Relaxed surfaces of RhBO3 (R-3c)

Miller indices refer to the conventional cell with roughly a = 4.7 Å, c = 14.2 Å. A slab's termination, or an adsorbate's site, needn't be the most stable one. Unless it was free, the lattice is the bulk crystal's, which may come from another functional.

A (10-14) slab (8 B, 24 O and 8 Rh atoms), relaxed in r2SCAN+rVV10:
40
Lattice="4.6462 0 0 0 7.1849 0 0 0 23.9494" pbc="T T F"
O 0.704 1.475 7.191
O 3.943 5.068 7.191
B 0.029 2.371 7.929
O 3.281 2.42 7.874
O 1.365 6.012 7.874
B 4.617 5.963 7.929
Rh 2.291 0.624 8.016
Rh 2.355 4.217 8.016
O 0.69 3.261 8.773
O 3.956 6.854 8.773
O 1.637 0.904 9.852
O 3.009 4.497 9.852
B 2.33 1.81 10.631
O 3.696 1.796 10.62
Rh 0 3.587 10.622
O 0.95 5.389 10.62
B 2.316 5.402 10.631
Rh 0 7.18 10.622
O 1.637 2.684 11.418
O 3.009 6.276 11.418
O 0.686 0.321 12.531
O 3.96 3.913 12.531
O 3.273 1.208 13.329
B 4.639 1.195 13.319
Rh 2.324 3.01 13.328
B 0.007 4.787 13.319
O 1.373 4.801 13.329
Rh 2.323 6.602 13.328
O 0.686 2.1 14.097
O 3.96 5.693 14.097
O 3.013 3.336 15.176
O 1.633 6.928 15.176
Rh 0.032 2.38 15.934
Rh 4.614 5.973 15.934
B 2.294 0.634 16.021
B 2.352 4.226 16.021
O 3.688 0.585 16.075
O 0.958 4.177 16.075
O 1.619 1.529 16.759
O 3.027 5.122 16.759

A (10-14) slab (12 B, 36 O and 12 Rh atoms), relaxed in r2SCAN+rVV10 with the first 20 atoms held:
60
Lattice="4.6462 0 0 0 7.1849 0 0 0 29.3023" pbc="T T F"
O 0.686 0.321 12.523
O 3.96 3.914 12.523
B 0 1.208 13.313
O 3.275 1.208 13.313
Rh 2.323 3.005 13.313
B 0 4.801 13.313
O 1.372 4.801 13.313
Rh 2.323 6.597 13.313
O 0.686 2.095 14.103
O 3.96 5.688 14.103
O 3.009 3.326 15.199
O 1.637 6.918 15.199
B 2.323 0.62 15.989
O 3.695 0.62 15.989
Rh 0 2.417 15.989
O 0.952 4.213 15.989
B 2.323 4.213 15.989
Rh 0 6.009 15.989
O 1.637 1.507 16.779
O 3.009 5.1 16.779
O 0.703 1.476 7.187
O 3.943 5.069 7.187
B 0.03 2.372 7.926
O 3.281 2.421 7.872
O 1.365 6.014 7.872
B 4.617 5.965 7.926
Rh 2.291 0.626 8.013
Rh 2.356 4.218 8.013
O 0.691 3.263 8.77
O 3.955 6.855 8.77
O 1.637 0.905 9.852
O 3.009 4.497 9.852
B 2.332 1.808 10.63
O 3.697 1.798 10.614
Rh 0.001 3.589 10.62
O 0.949 5.391 10.614
B 2.314 5.401 10.63
Rh 4.645 7.181 10.62
O 1.638 2.683 11.42
O 3.008 6.275 11.42
O 3.961 2.739 17.883
O 0.685 6.331 17.883
O 3.272 0.03 18.688
B 4.637 0.021 18.672
Rh 2.324 1.832 18.682
B 0.009 3.613 18.672
O 1.374 3.623 18.688
Rh 2.322 5.425 18.682
O 0.686 0.924 19.451
O 3.96 4.517 19.451
O 3.014 2.158 20.533
O 1.632 5.751 20.533
Rh 0.032 1.203 21.289
Rh 4.614 4.796 21.289
O 0.958 3 21.43
B 2.353 3.049 21.377
B 2.294 6.642 21.377
O 3.688 6.593 21.43
O 1.62 0.352 22.115
O 3.027 3.945 22.115
